Relaxed structures: amorphous Fe63B27Co5Nb5

A learned potential made each cell by melting and quenching, and DFT then relaxed it at 0 K.

A cell of the glass, with its volume free (B26Co5Fe61Nb5), relaxed in r2SCAN:
97
Lattice="9.9994 0 0 0 9.9994 0 0 0 9.9994" pbc="T T T"
Fe 0.722 7.878 0.006
Fe 2.575 2.158 0.111
Fe 5.769 4.556 0.117
Fe 4.498 6.736 0.113
B 4.079 8.917 0.291
Fe 0.41 5.287 0.415
Fe 8.158 8.797 0.381
B 0.189 9.869 0.399
B 4.575 2.806 0.547
B 7.936 3.055 0.5
Fe 3.344 4.508 0.486
B 2.702 7.881 0.495
Fe 2.332 9.923 0.665
Fe 6.948 6.605 0.82
Fe 4.745 0.878 1.244
B 9.117 7.035 1.224
Fe 5.828 8.726 1.304
B 1.708 3.491 1.418
Fe 8.329 4.8 1.427
Fe 2.063 6.332 1.564
B 9.196 0.325 1.737
Fe 7.102 0.657 2.049
Fe 6.282 3.157 1.99
Fe 8.941 2.462 2.141
Fe 1.094 1.519 2.238
Fe 4.634 5.265 2.36
Fe 3.691 7.942 2.403
Nb 0.697 8.584 2.405
B 2.58 4.657 2.528
B 5.713 7.046 2.472
Fe 3.555 2.84 2.602
Fe 3.093 0.282 2.943
B 6.811 5.731 3.046
Co 0.725 4.041 3.064
Fe 9.548 6.086 3.063
Nb 7.724 8.101 3.141
B 7.477 2.193 3.49
Fe 8.977 0.373 3.727
Fe 5.404 1.481 3.658
Co 5.303 9.052 3.69
Fe 8.2 4.122 3.811
Fe 2.077 6.455 3.909
Fe 5.856 3.979 4.22
Fe 5.152 6.585 4.449
Fe 3.315 4.514 4.488
Fe 1.352 0.259 4.606
B 6.955 9.95 4.556
B 1.68 8.297 4.712
B 3.634 0.755 4.811
Fe 1.982 2.494 4.839
Fe 9.776 7.811 4.752
Fe 9.579 2.323 4.917
Fe 7.817 6.12 4.981
Fe 7.264 1.85 5.424
Fe 3.534 8.582 5.427
Co 4.204 2.613 5.535
Nb 0.212 4.881 5.489
B 3.488 6.252 5.566
Co 5.344 0.386 5.847
Fe 8.686 9.784 5.967
B 6.23 6.177 6.127
Fe 6.588 8.252 6.151
Fe 1.708 6.856 6.341
B 0.683 1.09 6.412
Fe 7.303 4.108 6.391
Fe 4.959 4.684 6.467
Co 0.994 9.081 6.634
Fe 2.939 0.878 6.809
Fe 9.086 7.259 6.83
Fe 2.722 4.793 6.973
Fe 5.823 2.259 7.196
B 8.533 5.431 7.228
Fe 4.461 6.979 7.186
B 4.809 9.101 7.179
Fe 1.466 2.834 7.348
Nb 8.854 2.137 7.502
Fe 7.033 0.178 7.919
Fe 0.386 5.07 8.016
Fe 6.575 6.188 8.131
B 0.704 7.362 8.065
B 7.645 8.135 8.069
B 6.001 4.062 8.179
Nb 2.813 8.631 8.293
Fe 3.98 3.172 8.399
Fe 9.417 9.217 8.358
B 4.506 5.281 8.526
Fe 1.097 0.814 8.721
Fe 4.497 0.643 8.845
Fe 8.088 4.277 8.887
Fe 2.418 6.18 8.943
Fe 5.734 8.417 8.913
B 1.961 4.028 8.98
Fe 8.774 6.683 9.143
Fe 6.335 2.24 9.544
Fe 0.163 3.014 9.832
Fe 8.556 1.154 9.912
B 6.545 0.224 9.988

A cell of the glass, with its volume free (B28Co5Fe65Nb5), relaxed in r2SCAN:
103
Lattice="10.2035 0 0 0 10.2035 0 0 0 10.2035" pbc="T T T"
Fe 4.207 8.198 0.027
Fe 9.298 5.365 0.174
Fe 4.953 2.522 0.328
B 6.985 2.638 0.337
Fe 0.299 3.161 0.445
Co 2.736 3.372 0.497
Fe 6.324 4.743 0.465
B 5.928 6.915 0.47
Fe 3.808 5.873 0.638
B 7.967 9.278 0.742
Nb 9.549 0.673 0.788
B 1.146 4.86 0.833
Fe 1.923 9.223 0.888
B 3.192 1.248 1.083
B 7.502 6.439 1.344
Fe 1.615 6.708 1.322
Fe 6.803 0.805 1.426
Fe 8.395 3.214 1.516
Fe 9.567 7.944 1.523
B 4.422 4.138 1.674
Fe 6.599 8.263 1.803
Fe 4.675 10.15 1.83
Fe 1.479 1.642 1.999
B 7.698 4.967 2.164
Fe 5.562 5.923 2.394
Fe 9.934 5.322 2.478
Fe 3.99 7.958 2.523
B 0.502 9.729 2.488
Fe 3.871 2.359 2.629
Fe 1.972 4.282 2.583
Fe 6.184 3.316 2.661
B 7.965 1.803 2.917
B 2.846 6.266 2.945
Fe 2.592 0.032 3.182
Fe 9.95 2.352 3.302
B 5.899 9.439 3.335
Nb 8.345 9.636 3.311
Fe 8.095 6.666 3.378
Fe 1.629 8.052 3.361
Fe 3.967 4.686 3.791
Fe 6.049 1.224 3.927
Fe 8.307 4 3.968
B 0.347 4.082 4.249
Fe 6.075 7.589 4.164
B 3.893 1.12 4.273
Fe 2.155 2.633 4.31
Fe 0.588 0.374 4.43
B 9.541 5.544 4.531
Fe 1.465 5.806 4.493
Co 6.156 5.079 4.594
Fe 9.95 7.565 4.746
Fe 4.161 9.186 4.784
B 6.586 3.082 4.944
Fe 8.281 1.673 4.984
Fe 3.505 6.791 4.998
Fe 4.518 2.852 5.191
B 7.91 8.055 5.2
Fe 6.52 9.632 5.489
B 4.823 0.825 5.724
Fe 7.871 6.079 5.751
Fe 1.523 8.852 5.809
Fe 2.708 0.813 6.027
Nb 0.288 2.556 6.171
Nb 9.045 9.824 6.215
B 2.723 2.778 6.326
Fe 7.954 3.716 6.44
Fe 0.048 5.14 6.427
Fe 5.362 7.111 6.352
Fe 6.478 1.713 6.616
Fe 2.871 4.73 6.605
B 3.355 8.065 6.621
Fe 5.475 4.584 6.781
Fe 9.362 7.424 7.158
Fe 1.498 6.919 7.27
Fe 7.179 8.091 7.386
Nb 4.851 9.601 7.511
B 7.182 10.129 7.645
Fe 0.821 0.598 7.651
Fe 4.37 2.247 7.67
Fe 8.582 1.596 7.844
B 0.415 8.839 7.807
B 2.88 0.794 8.107
Co 7.945 5.583 8.08
Fe 3.693 6.619 8.062
Fe 2.002 2.939 8.29
Co 9.608 3.867 8.354
B 9.993 5.901 8.409
Fe 2.424 8.968 8.425
Fe 6.849 3.52 8.633
Fe 5.852 6.313 8.737
B 0.052 2.05 8.904
Fe 8.804 9.458 8.905
Fe 4.211 4.314 8.951
Fe 1.649 5.235 9.112
Fe 6.527 1.149 9.161
B 0.621 9.623 9.415
Fe 0.4 7.561 9.525
B 2.444 7.197 9.643
Co 6.329 9.055 9.644
Fe 4.134 0.412 9.708
B 8.622 2.612 9.694
Fe 1.783 1.099 9.814
Fe 7.977 7.332 9.76

A cell of the glass, with its volume free (B26Co5Fe61Nb5), relaxed in r2SCAN:
97
Lattice="10.0215 0 0 0 10.0215 0 0 0 10.0215" pbc="T T T"
B 7.422 8.855 0.003
Fe 8.78 0.613 0.061
Fe 9.386 8.228 0.146
B 7.125 5.188 0.177
Fe 9.184 5.797 0.279
Fe 3.907 0.769 0.406
Fe 6.041 3.237 0.505
Nb 1.245 4.111 0.52
Fe 1.336 1.448 0.593
Fe 5.421 8.69 0.58
Fe 1.399 6.813 0.746
Fe 1.497 9.236 0.834
Fe 5.322 5.717 0.887
B 9.677 2.289 1.002
Fe 3.933 3.019 1.537
Fe 7.238 7.148 1.482
B 9.286 3.838 1.713
Fe 3.467 8.342 1.909
Fe 7.59 9.599 1.931
Fe 3.118 5.801 2.019
Fe 7.862 2.024 2.158
Fe 7.372 4.625 2.174
Fe 5.372 0.85 2.302
B 5.003 6.963 2.445
Fe 9.866 0.224 2.603
Fe 2.587 1.092 2.561
B 5.883 2.902 2.592
Fe 9.748 7.777 2.665
Fe 0.305 5.364 2.799
B 1.83 7.196 2.844
Fe 0.528 2.539 2.928
B 1.693 9.09 2.928
Co 5.633 8.729 3.182
Fe 2.463 3.738 3.251
B 8.857 3.687 3.36
Nb 4.761 4.736 3.598
Fe 6.648 6.394 3.683
Fe 4.493 2.165 4.146
Fe 7.732 8.312 4.087
Co 3.475 9.589 4.11
Fe 7.076 3.241 4.267
B 8.146 5.053 4.335
Fe 3.919 7.235 4.335
Fe 7.135 0.649 4.395
Fe 2 5.693 4.443
B 2.391 2.198 4.525
Co 1.353 0.522 4.594
Co 1.454 8.07 4.633
B 5.141 0.333 4.667
Fe 9.242 1.658 4.77
Fe 9.805 3.988 5.111
B 6.511 5.098 5.162
Fe 9.44 9.172 5.311
Fe 3.132 3.889 5.729
Nb 9.722 6.433 5.698
Co 5.539 8.694 5.691
B 7.444 2.311 5.999
B 7.514 9.137 6.077
Fe 3.454 1.336 6.215
Fe 5.534 3.428 6.16
Fe 4.974 5.864 6.231
Fe 1.154 2.464 6.291
Fe 7.301 7.015 6.335
Fe 2.839 9.033 6.34
B 1.289 4.785 6.434
Fe 5.926 0.982 6.603
Fe 7.787 4.545 6.551
Fe 2.517 6.502 6.628
B 9.061 2.705 6.713
B 4.21 7.674 6.746
B 0.99 8.042 6.68
Fe 0.745 0.176 6.915
Fe 8.383 0.725 7.061
B 3.951 4.657 7.537
B 5.682 7.395 7.559
Fe 9.775 4.282 7.84
B 8.734 6.204 7.817
Fe 9.158 8.331 7.764
Fe 2.181 3.631 8.038
Fe 7.312 2.705 8.094
Fe 6.832 9.075 8.053
Fe 4.483 9.507 8.123
Fe 0.863 6.296 8.343
Nb 4.612 2.436 8.391
Fe 5.853 4.899 8.415
Fe 2.382 0.814 8.51
Fe 1.766 8.453 8.549
Fe 0.016 2.03 8.63
B 7.94 4.941 8.674
Nb 3.923 6.853 8.955
Fe 7.127 6.954 9.074
B 0.421 9.943 9.057
Fe 6.455 0.87 9.647
Fe 3.654 4.524 9.689
B 2.793 2.512 9.798
B 3.333 8.928 9.864
Fe 8.349 3.404 10.001

A cell of the glass, with its volume free (B28Co5Fe65Nb5), relaxed in r2SCAN:
103
Lattice="10.2028 0 0 0 10.2028 0 0 0 10.2028" pbc="T T T"
Co 7.969 8.378 0.042
Fe 5.261 9.33 0.126
Fe 8.345 0.891 0.232
Fe 3.357 5.884 0.215
Nb 5.68 6.877 0.706
Fe 5.974 1.412 0.778
Fe 1.639 2.485 0.906
Fe 9.179 6.472 0.929
Fe 0.047 4.279 1.023
Fe 3.446 0.919 1.254
B 9.88 2.005 1.391
Fe 3.308 8.68 1.481
Fe 5.384 4.227 1.606
Fe 7.965 2.884 1.731
B 7.276 5.333 1.666
Fe 1.284 6.993 1.671
Fe 7.098 9.747 1.829
B 3.749 2.973 1.881
Fe 2.401 4.565 1.936
Fe 9.648 8.966 1.944
B 5.082 0.018 2.092
Co 7.598 7.367 2.399
Fe 3.878 6.414 2.473
Fe 1.119 0.626 2.633
Fe 5.217 2.116 2.92
B 0.609 5.198 2.935
Fe 8.727 4.905 2.969
Fe 8.954 0.927 3.133
Co 0.297 3.008 3.14
Fe 5.457 8.388 3.05
B 6.844 3.845 3.202
Fe 2.576 2.356 3.36
Fe 6.117 5.804 3.385
Fe 1.523 8.666 3.379
B 3.4 8.082 3.648
Fe 3.87 10.1 3.763
B 1.872 4.299 3.941
Nb 9.501 7.065 3.932
Fe 3.975 4.36 4.036
Fe 2.013 6.408 3.991
Fe 7.839 9.115 4.035
Fe 6.648 0.97 4.402
B 6.746 7.451 4.468
Fe 8.514 2.919 4.556
B 7.486 4.837 4.603
Fe 4.481 6.914 4.844
Fe 10.13 9.529 4.807
Fe 2.015 0.583 5.011
B 10.198 1.523 4.954
Co 6.121 3.419 5.038
Fe 0.186 4.72 4.995
Fe 4.118 1.988 5.081
Co 5.802 8.938 5.686
B 4.11 0.128 5.886
Fe 6.32 6.02 5.918
Fe 8.454 0.503 6.021
Nb 1.784 3.036 5.954
Fe 2.664 5.569 6.039
Nb 2.727 8.493 6.123
B 7.399 2.302 6.162
Fe 8.68 5.456 6.168
Fe 0.482 6.972 6.171
Fe 8.106 7.965 6.249
Fe 4.43 3.868 6.531
Fe 5.717 1.285 6.662
B 9.965 8.81 6.766
Fe 9.365 2.821 6.911
B 4.826 7.47 6.905
Fe 0.597 0.582 7.02
B 6.989 9.725 7.308
Fe 2.989 1.129 7.397
Fe 6.877 3.869 7.433
Fe 0.546 4.848 7.67
B 7.415 5.997 7.695
B 1.877 6.601 7.663
Fe 4.849 9.48 7.768
B 8.685 4.742 8.085
Fe 5.303 5.736 8.115
Fe 7.497 1.489 8.203
Fe 2.949 4.717 8.278
Fe 6.533 7.841 8.259
Fe 1.067 8.407 8.298
Fe 9.188 7.019 8.404
Fe 8.853 9.521 8.38
B 9.592 1.33 8.495
B 4.92 3.648 8.476
Fe 1.24 2.596 8.603
Fe 3.583 7.408 8.637
Fe 4.821 1.458 8.963
B 6.809 9.887 9.118
Fe 3.02 9.659 9.238
B 2.745 1.461 9.536
Fe 9.076 3.101 9.478
B 9.561 5.202 9.495
Fe 1.144 6.229 9.61
Fe 6.567 3.259 9.723
Fe 7.45 5.439 9.734
B 5.082 4.801 9.857
B 1.816 4.273 9.998
Nb 0.699 0.212 10.125
Fe 3.684 3.275 10.123
B 0.041 8.083 10.16
B 1.907 8.127 10.19
